Relaxed crystal structures

Pb2BiCl (P63/mmc), relaxed in r2SCAN+rVV10:
{"group": "P6_3/mmc", "cell": {"a": 4.629, "c": 13.93}, "sites": [["Pb", "4f", "1/3", "2/3", 0.1228], ["Bi", "2a", 0, 0, 0], ["Cl", "2d", "1/3", "2/3", 0.75]]}

Pb2SbCl (P-6m2), relaxed in r2SCAN+rVV10:
{"group": "P-6m2", "cell": {"a": 4.419, "c": 7.549}, "sites": [["Pb", "2g", 0, 0, 0.2405], ["Sb", "1c", "1/3", "2/3", 0], ["Cl", "1f", "2/3", "1/3", 0.5]]}

InBi2Cl (R3m), relaxed in r2SCAN:
{"group": "R3m", "cell": {"a": 4.434, "c": 24.605}, "sites": [["Bi", "3a", 0, 0, 0], ["Bi", "3a", 0, 0, 0.734], ["In", "3a", 0, 0, 0.5], ["Cl", "3a", 0, 0, 0.2236]]}

Bi2TeCl (R-3m), relaxed in optB88-vdW:
{"group": "R-3m", "cell": {"a": 4.381, "c": 49.928}, "sites": [["Bi", "6c", 0, 0, 0.0648], ["Bi", "6c", 0, 0, 0.1837], ["Te", "6c", 0, 0, 0.3031], ["Cl", "6c", 0, 0, 0.4305]]}

Pb2SbCl (P63/mmc), relaxed in r2SCAN+rVV10:
{"group": "P6_3/mmc", "cell": {"a": 4.529, "c": 14.164}, "sites": [["Pb", "4f", "1/3", "2/3", 0.1185], ["Sb", "2a", 0, 0, 0], ["Cl", "2d", "1/3", "2/3", 0.75]]}
